Relaxed structures from a DFT study of these cases:
- Zn in place of one W atom in the top plane of the W(100) surface
- Zn in place of one W atom 1.5 Å below the W(100) surface
- Zn in place of one W atom 3.1 Å below the W(100) surface
- Zn in place of one W atom 4.6 Å below the W(100) surface

They can include metastable forms, forms that only their symmetry keeps from distorting, and reference structures, such as a clean host or a free molecule. Many lattices were held, and may come from another functional. Learned potentials proposed many of the starting structures, and made any amorphous part.

A slab (55 W and 1 Zn atoms), relaxed in rev-vdW-DF2 with the first 16 atoms held:
56
Lattice="8.9724 0 0 0 8.9724 0 0 0 23" pbc="T T F"
W 2.243 0 5.5
W 6.729 0 5.5
W 0 2.243 5.5
W 4.486 2.243 5.5
W 2.243 4.486 5.5
W 6.729 4.486 5.5
W 0 6.729 5.5
W 4.486 6.729 5.5
W 0 0 7.086
W 4.486 0 7.086
W 2.243 2.243 7.086
W 6.729 2.243 7.086
W 0 4.486 7.086
W 4.486 4.486 7.086
W 2.243 6.729 7.086
W 6.729 6.729 7.086
W 2.243 -0.001 8.656
W 6.73 -0.001 8.656
W 0 2.243 8.662
W 4.486 2.243 8.674
W 2.243 4.487 8.656
W 6.73 4.487 8.656
W 0 6.729 8.657
W 4.486 6.729 8.662
W 4.486 0.005 10.249
W 2.248 2.243 10.249
W 6.724 2.243 10.249
W 4.486 4.481 10.249
W 0 0.002 10.251
W 0 4.484 10.25
W 2.245 6.729 10.251
W 6.727 6.729 10.251
W 2.247 0.004 11.803
W 6.725 0.004 11.803
W 0 2.243 11.808
W 4.486 2.243 11.843
W 2.247 4.482 11.803
W 6.725 4.482 11.803
W 0 6.729 11.8
W 4.486 6.729 11.808
W 2.234 2.243 13.438
W 6.738 2.243 13.438
W 0 4.489 13.439
W 4.486 4.496 13.438
W 2.241 6.729 13.439
W 6.732 6.729 13.439
W 0 8.97 13.439
W 4.486 8.963 13.438
W 2.243 0 14.823
W 6.729 0 14.823
W 0 2.244 14.828
W 2.242 4.486 14.823
W 6.73 4.485 14.823
W 0.001 6.729 14.82
W 4.487 6.729 14.828
Zn 4.486 2.243 15.021

A slab (55 W and 1 Zn atoms), relaxed in rev-vdW-DF2 with the first 16 atoms held:
56
Lattice="8.9724 0 0 0 8.9724 0 0 0 23" pbc="T T F"
W 2.243 0 5.5
W 6.729 0 5.5
W 0 2.243 5.5
W 4.486 2.243 5.5
W 2.243 4.486 5.5
W 6.729 4.486 5.5
W 0 6.729 5.5
W 4.486 6.729 5.5
W 0 0 7.086
W 4.486 0 7.086
W 2.243 2.243 7.086
W 6.729 2.243 7.086
W 0 4.486 7.086
W 4.486 4.486 7.086
W 2.243 6.729 7.086
W 6.729 6.729 7.086
W 2.243 0.004 8.652
W 6.725 0.001 8.663
W 0.007 2.243 8.65
W 4.486 2.243 8.658
W 2.242 4.482 8.652
W 6.725 4.485 8.662
W 0.004 6.729 8.664
W 4.484 6.729 8.664
W 4.481 0 10.249
W 8.968 0 10.241
W 6.739 2.243 10.244
W 4.481 4.486 10.249
W 8.968 4.486 10.24
W 6.728 6.729 10.244
W 2.246 2.243 10.284
W 2.244 6.729 10.251
W 0.001 2.243 11.793
W 4.529 2.243 11.815
W 2.22 4.509 11.804
W 6.706 4.488 11.82
W 0.007 6.73 11.822
W 4.503 6.729 11.831
W 2.221 8.949 11.804
W 6.707 8.971 11.821
W 4.406 0.027 13.435
W 8.946 0.017 13.391
Zn 2.402 2.24 13.403
W 6.788 2.243 13.422
W 4.406 4.459 13.434
W 8.942 4.473 13.388
W 2.289 6.728 13.439
W 6.759 6.729 13.408
W 0.215 2.246 14.85
W 6.48 0.028 14.882
W 4.775 2.243 14.911
W 1.981 4.516 14.885
W 6.481 4.456 14.882
W 0.248 6.73 14.882
W 4.764 6.731 14.895
W 1.988 8.931 14.885

A slab (55 W and 1 Zn atoms), relaxed in rev-vdW-DF2 with the first 16 atoms held:
56
Lattice="8.9724 0 0 0 8.9724 0 0 0 23" pbc="T T F"
W 2.243 0 5.5
W 6.729 0 5.5
W 0 2.243 5.5
W 4.486 2.243 5.5
W 2.243 4.486 5.5
W 6.729 4.486 5.5
W 0 6.729 5.5
W 4.486 6.729 5.5
W 0 0 7.086
W 4.486 0 7.086
W 2.243 2.243 7.086
W 6.729 2.243 7.086
W 0 4.486 7.086
W 4.486 4.486 7.086
W 2.243 6.729 7.086
W 6.729 6.729 7.086
W 2.245 0 8.667
W 6.728 0 8.661
W 0.001 2.246 8.657
W 4.481 2.246 8.658
W 2.244 4.486 8.701
W 6.734 4.486 8.667
W 0.001 6.726 8.657
W 4.481 6.727 8.658
W 4.49 0 10.246
W 8.966 0 10.243
W 2.239 2.226 10.239
W 6.728 2.238 10.248
W 4.511 4.486 10.234
W 8.957 4.486 10.244
W 2.239 6.746 10.239
W 6.728 6.734 10.247
W 2.255 0 11.81
W 6.741 0 11.814
W 8.966 2.248 11.811
W 4.459 2.263 11.81
Zn 2.285 4.486 11.786
W 6.752 4.486 11.815
W 4.459 6.709 11.81
W 8.966 6.725 11.811
W 0.038 0 13.409
W 4.521 0 13.415
W 2.207 2.236 13.423
W 6.696 2.246 13.424
W 0.047 4.486 13.427
W 4.551 4.486 13.435
W 2.207 6.736 13.421
W 6.696 6.725 13.423
W 2.454 4.487 14.825
W 4.269 2.224 14.863
W 8.734 2.202 14.888
W 7.003 4.487 14.895
W 4.268 6.749 14.864
W 8.733 6.773 14.888
W 2.484 8.97 14.889
W 6.976 8.969 14.897

A slab (55 W and 1 Zn atoms), relaxed in rev-vdW-DF2 with the first 16 atoms held:
56
Lattice="8.9724 0 0 0 8.9724 0 0 0 23" pbc="T T F"
W 2.243 0 5.5
W 6.729 0 5.5
W 0 2.243 5.5
W 4.486 2.243 5.5
W 2.243 4.486 5.5
W 6.729 4.486 5.5
W 0 6.729 5.5
W 4.486 6.729 5.5
W 0 0 7.086
W 4.486 0 7.086
W 2.243 2.243 7.086
W 6.729 2.243 7.086
W 0 4.486 7.086
W 4.486 4.486 7.086
W 2.243 6.729 7.086
W 6.729 6.729 7.086
W 2.245 0.013 8.642
W 2.245 4.473 8.642
W 4.497 6.729 8.644
W 8.957 6.729 8.642
W 6.731 0.004 8.662
W 4.488 2.243 8.661
W 8.965 2.243 8.662
W 6.731 4.482 8.662
W 2.244 2.243 10.247
W 6.728 2.243 10.246
W 0.023 4.507 10.242
W 4.471 4.503 10.243
Zn 2.228 6.729 10.238
W 6.722 6.729 10.242
W 0.023 8.952 10.242
W 4.471 8.956 10.243
W 2.262 0.021 11.826
W 6.743 0.005 11.815
W 4.476 2.243 11.819
W 8.951 2.243 11.81
W 2.261 4.465 11.826
W 6.743 4.481 11.815
W 4.474 6.729 11.832
W 8.934 6.729 11.825
W 0.042 0.003 13.413
W 4.528 0.002 13.418
W 2.193 2.243 13.422
W 6.697 2.243 13.42
W 0.042 4.483 13.413
W 4.528 4.484 13.418
W 2.204 6.729 13.356
W 6.693 6.729 13.406
W 4.229 2.243 14.884
W 8.745 2.243 14.877
W 2.49 4.522 14.894
W 6.975 4.514 14.881
W 4.192 6.729 14.901
W 8.73 6.73 14.891
W 2.49 8.935 14.894
W 6.975 8.945 14.882
